Relaxed structures: SrAu5Zn

In SrAu5Zn, every Sr atom was replaced by Ca, Ba or La. Each began in the structure of SrAu5Zn, and the atoms and the lattice relaxed within its symmetry.

SrAu5Zn (I-4m2), relaxed in PBEsol (our DFT code):
{"group": "I-4m2", "cell": {"a": 7.107, "c": 5.283}, "sites": [["Au", "2d", 0, 0.5, 0.75], ["Au", "8g", 0.1959, 0.1959, 0.5], ["Sr", "2a", 0, 0, 0], ["Zn", "2c", 0, 0.5, 0.25]]}

SrAu5Zn (I-4m2), relaxed in LDA (GPAW):
{"group": "I-4m2", "cell": {"a": 7.065, "c": 5.247}, "sites": [["Au", "2d", 0, 0.5, 0.75], ["Au", "8g", 0.1964, 0.1964, 0.5], ["Sr", "2a", 0, 0, 0], ["Zn", "2c", 0, 0.5, 0.25]]}

SrAu5Zn (I-4m2), relaxed in mBEEF (VASP):
{"group": "I-4m2", "cell": {"a": 7.144, "c": 5.281}, "sites": [["Au", "2d", 0, 0.5, 0.75], ["Au", "8g", 0.1949, 0.1949, 0.5], ["Sr", "2a", 0, 0, 0], ["Zn", "2c", 0, 0.5, 0.25]]}

SrAu5Zn (I-4m2), relaxed in HSE06 (our DFT code):
{"group": "I-4m2", "cell": {"a": 7.213, "c": 5.352}, "sites": [["Au", "2d", 0, 0.5, 0.75], ["Au", "8g", 0.1954, 0.1954, 0.5], ["Sr", "2a", 0, 0, 0], ["Zn", "2c", 0, 0.5, 0.25]]}

SrAu5Zn (I-4m2), relaxed in HSE12s+SOC (our DFT code):
{"group": "I-4m2", "cell": {"a": 7.186, "c": 5.347}, "sites": [["Au", "2d", 0, 0.5, 0.75], ["Au", "8g", 0.1952, 0.1952, 0.5], ["Sr", "2a", 0, 0, 0], ["Zn", "2c", 0, 0.5, 0.25]]}

CaAu5Zn (I-4m2), relaxed in r2SCAN (our DFT code):
{"group": "I-4m2", "cell": {"a": 7.085, "c": 5.277}, "sites": [["Au", "2d", 0, 0.5, 0.75], ["Au", "8g", 0.1975, 0.1975, 0.5], ["Ca", "2a", 0, 0, 0], ["Zn", "2c", 0, 0.5, 0.25]]}

CaAu5Zn (I-4m2), relaxed in HSE06 (our DFT code):
{"group": "I-4m2", "cell": {"a": 7.104, "c": 5.314}, "sites": [["Au", "2d", 0, 0.5, 0.75], ["Au", "8g", 0.1972, 0.1972, 0.5], ["Ca", "2a", 0, 0, 0], ["Zn", "2c", 0, 0.5, 0.25]]}

CaAu5Zn (I-4m2), relaxed in HSE12s+SOC (our DFT code):
{"group": "I-4m2", "cell": {"a": 7.08, "c": 5.307}, "sites": [["Au", "2d", 0, 0.5, 0.75], ["Au", "8g", 0.1971, 0.1971, 0.5], ["Ca", "2a", 0, 0, 0], ["Zn", "2c", 0, 0.5, 0.25]]}

BaAu5Zn (I-4m2), relaxed in HSE06 (our DFT code):
{"group": "I-4m2", "cell": {"a": 7.32, "c": 5.428}, "sites": [["Au", "2d", 0, 0.5, 0.75], ["Au", "8g", 0.1946, 0.1946, 0.5], ["Ba", "2a", 0, 0, 0], ["Zn", "2c", 0, 0.5, 0.25]]}

BaAu5Zn (I-4m2), relaxed in HSE12s+SOC (our DFT code):
{"group": "I-4m2", "cell": {"a": 7.292, "c": 5.428}, "sites": [["Au", "2d", 0, 0.5, 0.75], ["Au", "8g", 0.1942, 0.1942, 0.5], ["Ba", "2a", 0, 0, 0], ["Zn", "2c", 0, 0.5, 0.25]]}

LaAu5Zn (I-4m2), relaxed in LDA (GPAW):
{"group": "I-4m2", "cell": {"a": 7.05, "c": 5.26}, "sites": [["Au", "2d", 0, 0.5, 0.75], ["Au", "8g", 0.1966, 0.1966, 0.5], ["La", "2a", 0, 0, 0], ["Zn", "2c", 0, 0.5, 0.25]]}

LaAu5Zn (I-4m2), relaxed in r2SCAN (our DFT code):
{"group": "I-4m2", "cell": {"a": 7.162, "c": 5.341}, "sites": [["Au", "2d", 0, 0.5, 0.75], ["Au", "8g", 0.1961, 0.1961, 0.5], ["La", "2a", 0, 0, 0], ["Zn", "2c", 0, 0.5, 0.25]]}

LaAu5Zn (I-4m2), relaxed in mBEEF (VASP):
{"group": "I-4m2", "cell": {"a": 7.094, "c": 5.288}, "sites": [["Au", "2d", 0, 0.5, 0.75], ["Au", "8g", 0.1958, 0.1958, 0.5], ["La", "2a", 0, 0, 0], ["Zn", "2c", 0, 0.5, 0.25]]}

LaAu5Zn (I-4m2), relaxed in HSE06 (our DFT code):
{"group": "I-4m2", "cell": {"a": 7.172, "c": 5.365}, "sites": [["Au", "2d", 0, 0.5, 0.75], ["Au", "8g", 0.1956, 0.1956, 0.5], ["La", "2a", 0, 0, 0], ["Zn", "2c", 0, 0.5, 0.25]]}

LaAu5Zn (I-4m2), relaxed in HSE12s+SOC (our DFT code):
{"group": "I-4m2", "cell": {"a": 7.155, "c": 5.355}, "sites": [["Au", "2d", 0, 0.5, 0.75], ["Au", "8g", 0.1954, 0.1954, 0.5], ["La", "2a", 0, 0, 0], ["Zn", "2c", 0, 0.5, 0.25]]}

CaAu5Zn (I-4m2), held on the lattice of SrAu5Zn, relaxed in PBEsol (our DFT code):
{"group": "I-4m2", "cell": {"a": 7.107, "c": 5.283}, "sites": [["Au", "2d", 0, 0.5, 0.75], ["Au", "8g", 0.197, 0.197, 0.5], ["Ca", "2a", 0, 0, 0], ["Zn", "2c", 0, 0.5, 0.25]]}

CaAu5Zn (I-4m2), held on the lattice of SrAu5Zn, relaxed in r2SCAN (our DFT code):
{"group": "I-4m2", "cell": {"a": 7.186, "c": 5.324}, "sites": [["Au", "2d", 0, 0.5, 0.75], ["Au", "8g", 0.197, 0.197, 0.5], ["Ca", "2a", 0, 0, 0], ["Zn", "2c", 0, 0.5, 0.25]]}

CaAu5Zn (I-4m2), held on the lattice of SrAu5Zn, relaxed in HSE06 (our DFT code):
{"group": "I-4m2", "cell": {"a": 7.213, "c": 5.352}, "sites": [["Au", "2d", 0, 0.5, 0.75], ["Au", "8g", 0.1964, 0.1964, 0.5], ["Ca", "2a", 0, 0, 0], ["Zn", "2c", 0, 0.5, 0.25]]}

CaAu5Zn (I-4m2), held on the lattice of SrAu5Zn, relaxed in HSE12s+SOC (our DFT code):
{"group": "I-4m2", "cell": {"a": 7.186, "c": 5.347}, "sites": [["Au", "2d", 0, 0.5, 0.75], ["Au", "8g", 0.1963, 0.1963, 0.5], ["Ca", "2a", 0, 0, 0], ["Zn", "2c", 0, 0.5, 0.25]]}
